Relaxed point defects in Nb2AlB6 (P6/mmm)

Each is one defect in a periodic cell, named by the atoms that it adds and removes. Nearby atoms may have rearranged, and its site needn't be the most stable one. Unless it was free, the lattice is the bulk crystal's, which may come from another functional.

One Nb vacancy (Al12B72Nb23), relaxed in r2SCAN:
107
Lattice="0 0 10.2218 9.0833 5.2442 0 -9.0833 5.2442 0" pbc="T T T"
Al -1.502 2.602 0.017
Al 1.502 2.602 0.017
Al -6.079 5.244 0.017
Al 6.079 5.244 0.017
Al -1.502 7.887 0.017
Al 1.502 7.887 0.017
Al 0 0 0.113
B -3.022 1.745 1.606
B 3.022 1.745 1.606
B -6.061 3.5 1.606
B -3.03 3.497 1.611
B 0 3.489 1.606
B 3.03 3.497 1.611
B 6.061 3.5 1.606
B -4.54 4.368 1.611
B -1.513 4.373 1.611
B 1.513 4.373 1.611
B 4.54 4.368 1.611
B -4.54 6.12 1.611
B -1.513 6.116 1.611
B 1.513 6.116 1.611
B 4.54 6.12 1.611
B -3.03 6.992 1.611
B 0 6.999 1.606
B 3.03 6.992 1.611
B -1.51 0.872 1.674
B 1.51 0.872 1.674
B 0 1.743 1.674
B -7.573 4.373 1.674
B 7.573 4.373 1.674
B 0 8.745 1.674
Nb -4.542 2.622 3.414
Nb -1.504 2.605 3.416
Nb 1.504 2.605 3.416
Nb 4.542 2.622 3.414
Nb -6.075 5.244 3.416
Nb -3.028 5.244 3.42
Nb 0 5.244 3.414
Nb 3.028 5.244 3.42
Nb 6.075 5.244 3.416
Nb -1.504 7.883 3.416
Nb 1.504 7.883 3.416
B -1.492 0.861 5.067
B 1.492 0.861 5.067
B -3.021 1.744 5.109
B 0 1.723 5.067
B 3.021 1.744 5.109
B -6.063 3.5 5.109
B -3.028 3.494 5.107
B 0 3.488 5.109
B 3.028 3.494 5.107
B 6.063 3.5 5.109
B -7.591 4.383 5.067
B -4.544 4.369 5.107
B -1.512 4.369 5.107
B 1.512 4.369 5.107
B 4.544 4.369 5.107
B 7.591 4.383 5.067
B -4.544 6.119 5.107
B -1.512 6.119 5.107
B 1.512 6.119 5.107
B 4.544 6.119 5.107
B -3.028 6.995 5.107
B 0 7.001 5.109
B 3.028 6.995 5.107
B 0 8.766 5.067
Nb 0 0 6.787
Nb -4.542 2.622 6.795
Nb -1.515 2.624 6.793
Nb 1.515 2.624 6.793
Nb 4.542 2.622 6.795
Nb -6.054 5.244 6.793
Nb -3.028 5.244 6.797
Nb 0 5.244 6.795
Nb 3.028 5.244 6.797
Nb 6.054 5.244 6.793
Nb -1.515 7.865 6.793
Nb 1.515 7.865 6.793
B -1.511 0.872 8.616
B 1.511 0.872 8.616
B -3.029 1.749 8.594
B 0 1.745 8.616
B 3.029 1.749 8.594
B -6.055 3.496 8.594
B -3.026 3.496 8.6
B 0 3.497 8.594
B 3.026 3.496 8.6
B 6.055 3.496 8.594
B -7.572 4.372 8.616
B -4.542 4.372 8.6
B -1.515 4.369 8.6
B 1.515 4.369 8.6
B 4.542 4.372 8.6
B 7.572 4.372 8.616
B -4.542 6.117 8.6
B -1.515 6.12 8.6
B 1.515 6.12 8.6
B 4.542 6.117 8.6
B -3.026 6.992 8.6
B 0 6.991 8.594
B 3.026 6.992 8.6
B 0 8.744 8.616
Al -4.542 2.622 10.212
Al 4.542 2.622 10.212
Al -3.028 5.244 10.216
Al 0 5.244 10.212
Al 3.028 5.244 10.216
